Relaxed structures: InAs/Al0.25Ga0.75As0.125Sb0.875 on InP(001)

Each layer is strained to the substrate's lattice, and an alloy is one quasirandom cell.

A superlattice of the two layers (Al6As27Ga18In24Sb21), relaxed in r2SCAN:
96
Lattice="8.3226 0 0 0 8.3226 0 0 0 37.6146" pbc="T T T"
In 0 0.079 0.731
In 8.318 4.08 0.721
In 4.163 0.004 0.85
In 4.167 4.153 0.839
As 2.048 0.018 2.365
As 6.276 0.017 2.367
As 2.048 4.142 2.354
As 6.276 4.142 2.364
In 2.053 6.239 3.923
In 6.272 6.24 3.927
In 2.077 2.083 3.961
In 6.247 2.08 3.965
As 0.002 2.08 5.543
As 4.161 2.08 5.53
As 0.002 6.24 5.536
As 4.162 6.24 5.481
In 0.001 4.161 7.114
In 4.163 4.173 7.09
In 0.002 8.32 7.113
In 4.162 8.308 7.09
As 2.088 4.163 8.68
As 6.237 4.163 8.68
As 2.088 8.318 8.68
As 6.237 8.318 8.681
In 2.084 2.08 10.256
In 6.242 2.08 10.257
In 2.083 6.24 10.26
In 6.243 6.24 10.261
As 0.002 2.081 11.839
As 4.162 2.081 11.836
As 0.002 6.239 11.837
As 4.162 6.239 11.836
In 0.004 4.164 13.421
In 4.16 4.161 13.414
In 0.003 8.318 13.416
In 4.162 8.321 13.408
As 2.087 4.167 15.002
As 6.238 4.167 14.992
As 2.087 8.316 14.991
As 6.238 8.316 14.987
In 2.091 2.074 16.563
In 6.235 2.078 16.553
In 2.106 6.248 16.585
In 6.219 6.244 16.575
As 8.318 2.075 18.14
As 8.319 6.249 18.145
As 4.168 2.076 18.161
As 4.168 6.249 18.218
Al 8.307 0.001 19.483
Ga 4.164 4.133 19.546
Al 0.001 4.161 19.457
Ga 4.174 0.031 19.572
Sb 2.052 0.026 21.097
Sb 2.056 4.139 21.085
Sb 6.271 4.138 21.09
Sb 6.269 0.024 21.152
Ga 2.083 6.24 22.613
Ga 1.996 2.088 22.708
Ga 6.338 2.116 22.747
Ga 6.239 6.21 22.654
As 0.023 2.121 24.204
Sb 4.149 2.104 24.21
Sb 0.019 6.228 24.196
Sb 4.14 6.217 24.206
Al 0.006 0.119 25.634
Ga 4.164 0.002 25.729
Ga 0.073 4.086 25.732
Ga 4.061 4.156 25.819
As 2.053 4.138 27.246
Sb 2.068 0.015 27.258
Sb 6.26 0.014 27.267
Sb 6.245 4.148 27.271
Ga 2.087 2.176 28.745
Al 2.076 6.126 28.717
Ga 6.231 2.082 28.848
Ga 6.245 6.241 28.833
Sb 0.025 2.1 30.354
Sb 4.133 2.107 30.38
Sb 0.028 6.222 30.358
Sb 4.136 6.223 30.392
Al 0.026 0 31.923
Ga 4.13 0.022 31.957
Ga 4.164 4.146 32
Al 8.32 4.161 31.966
Sb 6.249 0.026 33.508
Sb 2.067 0.022 33.563
Sb 2.07 4.139 33.567
Sb 6.252 4.138 33.567
Ga 2.093 6.242 35.096
Ga 6.228 6.258 35.074
Ga 1.992 2.08 35.19
Ga 6.333 2.066 35.173
As 8.319 2.074 36.634
Sb 8.316 6.246 36.622
Sb 4.167 2.073 36.653
Sb 4.167 6.246 36.657
